Relaxed structures from a DFT study of one Ga atom on free-standing monolayer 1H-MoSe2 with two Se vacancies, one in each face and as close as they can be

They can include metastable forms and reference structures, such as a clean host or a free molecule. Learned potentials proposed many of the starting structures, and made any amorphous part.

A slab (GaMo27Se52, net moment 1 μB), relaxed in r2SCAN+rVV10:
80
Lattice="14.8664 8.5831 0 -14.8664 8.5831 0 0 0 17" pbc="T T F"
Se -1.618 2.785 6.332
Se 4.924 2.844 6.35
Se -4.949 2.858 6.339
Se -6.619 5.729 6.344
Se -3.304 5.706 6.342
Se -0.005 5.697 6.344
Se 6.611 5.719 6.348
Se 9.948 5.745 6.347
Se -4.965 8.594 6.348
Se -1.657 8.582 6.344
Se 1.651 8.571 6.344
Se 4.958 8.571 6.348
Se 8.298 8.589 6.346
Se 6.602 11.442 6.343
Se -6.609 11.452 6.349
Se -3.28 11.478 6.346
Se 0 11.454 6.339
Se 3.288 11.453 6.342
Se 4.931 14.315 6.344
Se 1.603 14.375 6.332
Se 1.569 2.719 6.36
Se 3.285 5.674 6.351
Se -11.726 8.584 6.36
Se -8.31 8.593 6.351
Se 11.702 8.607 6.353
Se -1.562 14.418 6.353
Mo -1.421 0.919 7.982
Mo -6.608 3.815 7.998
Mo -3.293 3.788 7.994
Mo -0.019 3.775 8.002
Mo 3.262 3.752 8.005
Mo 6.594 3.808 8.004
Mo -8.283 6.679 8
Mo -4.958 6.674 7.998
Mo -1.655 6.663 7.998
Mo 1.641 6.655 8
Mo 4.945 6.655 8.001
Mo 8.282 6.68 8
Mo 11.62 6.711 7.998
Mo -13.501 9.369 8.01
Mo -9.986 9.534 8.005
Mo -6.631 9.541 8.001
Mo -0.001 9.538 7.998
Mo 3.3 9.537 7.998
Mo 6.622 9.531 7.998
Mo 9.966 9.548 7.995
Mo -3.302 9.555 7.999
Mo -4.942 12.418 8
Mo -1.615 12.443 7.995
Mo 1.633 12.423 7.994
Mo 4.942 12.403 7.998
Mo 3.26 15.264 8.002
Mo 0.088 15.481 7.981
Se 11.714 8.617 9.63
Se -1.548 14.423 9.629
Se 1.567 2.73 9.651
Se -1.62 2.781 9.658
Se 4.928 2.847 9.658
Se -4.949 2.859 9.651
Se -6.617 5.727 9.653
Se -3.304 5.703 9.652
Se -0.008 5.7 9.656
Se 3.284 5.68 9.653
Se 6.613 5.722 9.654
Se 9.949 5.746 9.652
Se -11.718 8.577 9.652
Se -8.306 8.59 9.653
Se -4.963 8.592 9.65
Se -1.657 8.582 9.652
Se 1.65 8.574 9.653
Se 4.958 8.574 9.65
Se 8.3 8.59 9.65
Se 6.602 11.442 9.652
Se -6.606 11.451 9.654
Se -3.278 11.479 9.65
Se 0 11.454 9.651
Se 3.286 11.455 9.652
Se 4.933 14.311 9.656
Se 1.599 14.376 9.658
Ga 0.016 17.151 10.669

A slab (GaMo27Se52, net moment 1 μB), relaxed in r2SCAN+rVV10:
80
Lattice="14.8664 8.5831 0 -14.8664 8.5831 0 0 0 17" pbc="T T F"
Se -1.598 2.792 6.339
Se 1.586 2.778 6.344
Se -4.936 2.874 6.346
Se 4.929 2.871 6.348
Se -6.619 5.747 6.347
Se -3.3 5.718 6.346
Se -0.002 5.728 6.343
Se 3.295 5.712 6.348
Se 6.616 5.745 6.348
Se -9.945 5.76 6.346
Se 9.946 5.763 6.347
Se -4.969 8.607 6.348
Se -1.658 8.6 6.343
Se 1.656 8.598 6.342
Se 4.966 8.602 6.348
Se -6.61 11.47 6.348
Se -3.288 11.486 6.343
Se -0.001 11.469 6.336
Se 3.288 11.481 6.342
Se 6.607 11.468 6.347
Se -1.581 14.41 6.343
Se 1.588 14.401 6.338
Se -11.739 8.618 6.365
Se -8.316 8.614 6.352
Se 8.312 8.613 6.35
Se 11.732 8.623 6.363
Mo -1.363 0.928 7.995
Mo 1.347 0.902 8
Mo -6.601 3.835 8.002
Mo -3.28 3.8 8
Mo -0.005 3.809 8.003
Mo 3.272 3.792 8.002
Mo 6.597 3.833 8.003
Mo -11.621 6.711 8.001
Mo -8.287 6.701 8.001
Mo -4.957 6.69 8
Mo -1.652 6.685 7.999
Mo 1.648 6.684 7.999
Mo 4.953 6.686 8
Mo 8.286 6.701 8.001
Mo 11.623 6.717 8
Mo -9.991 9.562 8.003
Mo -6.634 9.559 8.001
Mo -3.305 9.569 7.998
Mo -0.001 9.557 7.996
Mo 3.304 9.565 7.998
Mo 6.631 9.557 8.001
Mo 9.985 9.566 8.001
Mo -4.943 12.434 7.999
Mo -1.623 12.448 7.993
Mo 1.626 12.445 7.993
Mo 4.942 12.431 7.999
Mo 0.016 15.476 7.976
Se -11.741 8.617 9.636
Se 11.737 8.625 9.633
Se 0 11.47 9.65
Se -1.566 14.413 9.638
Se 1.575 14.404 9.644
Se -1.595 2.8 9.664
Se 1.583 2.789 9.662
Se -4.938 2.876 9.655
Se 4.932 2.873 9.657
Se -6.619 5.748 9.654
Se -3.299 5.72 9.653
Se -0.002 5.732 9.657
Se 3.294 5.715 9.653
Se 6.616 5.746 9.654
Se -9.946 5.758 9.654
Se 9.948 5.761 9.654
Se -8.313 8.612 9.652
Se -4.966 8.608 9.651
Se -1.657 8.602 9.652
Se 1.654 8.6 9.652
Se 4.964 8.604 9.651
Se 8.31 8.612 9.652
Se -6.607 11.47 9.654
Se -3.284 11.488 9.651
Se 3.284 11.484 9.651
Se 6.605 11.468 9.653
Ga 0.001 0.1 10.664

A slab (GaMo27Se52, net moment 1 μB), relaxed in r2SCAN+rVV10:
80
Lattice="14.8664 8.5831 0 -14.8664 8.5831 0 0 0 17" pbc="T T F"
Se -1.617 2.837 6.818
Se 1.61 2.83 6.817
Se -4.941 2.855 6.82
Se 4.938 2.854 6.82
Se -6.627 5.726 6.806
Se -3.307 5.721 6.801
Se -0.001 5.702 6.823
Se 3.303 5.717 6.802
Se 6.626 5.725 6.806
Se 9.963 5.752 6.843
Se -11.679 8.587 6.848
Se -8.297 8.587 6.811
Se -4.973 8.585 6.801
Se -1.657 8.58 6.798
Se 1.654 8.578 6.798
Se 4.971 8.582 6.801
Se 8.295 8.587 6.811
Se -3.307 11.448 6.803
Se -0.001 11.445 6.814
Se 3.307 11.445 6.802
Se -6.608 11.453 6.806
Se 6.607 11.451 6.805
Se -1.628 14.336 6.835
Se 1.634 14.329 6.83
Se 4.907 14.331 6.84
Se 11.677 8.591 6.853
Mo -1.61 1.03 8.536
Mo 1.598 1.013 8.527
Mo -6.609 3.818 8.463
Mo -3.291 3.825 8.471
Mo -0.004 3.792 8.497
Mo 3.286 3.82 8.47
Mo 6.606 3.818 8.464
Mo -8.275 6.685 8.47
Mo -4.966 6.675 8.457
Mo -1.661 6.678 8.461
Mo 1.658 6.676 8.461
Mo 4.963 6.672 8.458
Mo 8.274 6.685 8.471
Mo -9.948 9.53 8.476
Mo -6.627 9.541 8.46
Mo -3.311 9.536 8.456
Mo -0.001 9.527 8.457
Mo 3.31 9.533 8.456
Mo 6.625 9.539 8.46
Mo 9.943 9.532 8.478
Mo -4.949 12.398 8.469
Mo -1.663 12.389 8.472
Mo 1.664 12.386 8.471
Mo 4.949 12.395 8.467
Mo -3.237 15.278 8.517
Mo 3.238 15.272 8.514
Mo 0.01 15.144 8.554
Se -4.952 2.868 10.118
Se 4.948 2.865 10.117
Se -6.616 5.726 10.12
Se -3.314 5.736 10.122
Se -0.002 5.737 10.122
Se 3.31 5.731 10.121
Se 6.614 5.725 10.121
Se -8.278 8.59 10.126
Se -4.969 8.584 10.11
Se -1.658 8.584 10.115
Se 1.656 8.582 10.115
Se 4.967 8.581 10.111
Se 8.275 8.59 10.127
Se -6.612 11.446 10.12
Se -3.313 11.428 10.126
Se 0 11.424 10.116
Se 3.313 11.425 10.125
Se 6.61 11.445 10.12
Se -4.942 14.311 10.129
Se 4.942 14.308 10.127
Ga -0.019 17.047 10.081
Se -1.659 2.889 10.183
Se 1.649 2.876 10.175
Se -11.621 8.61 10.167
Se 11.613 8.616 10.174
Se 1.652 14.246 10.202
Se -1.645 14.251 10.201
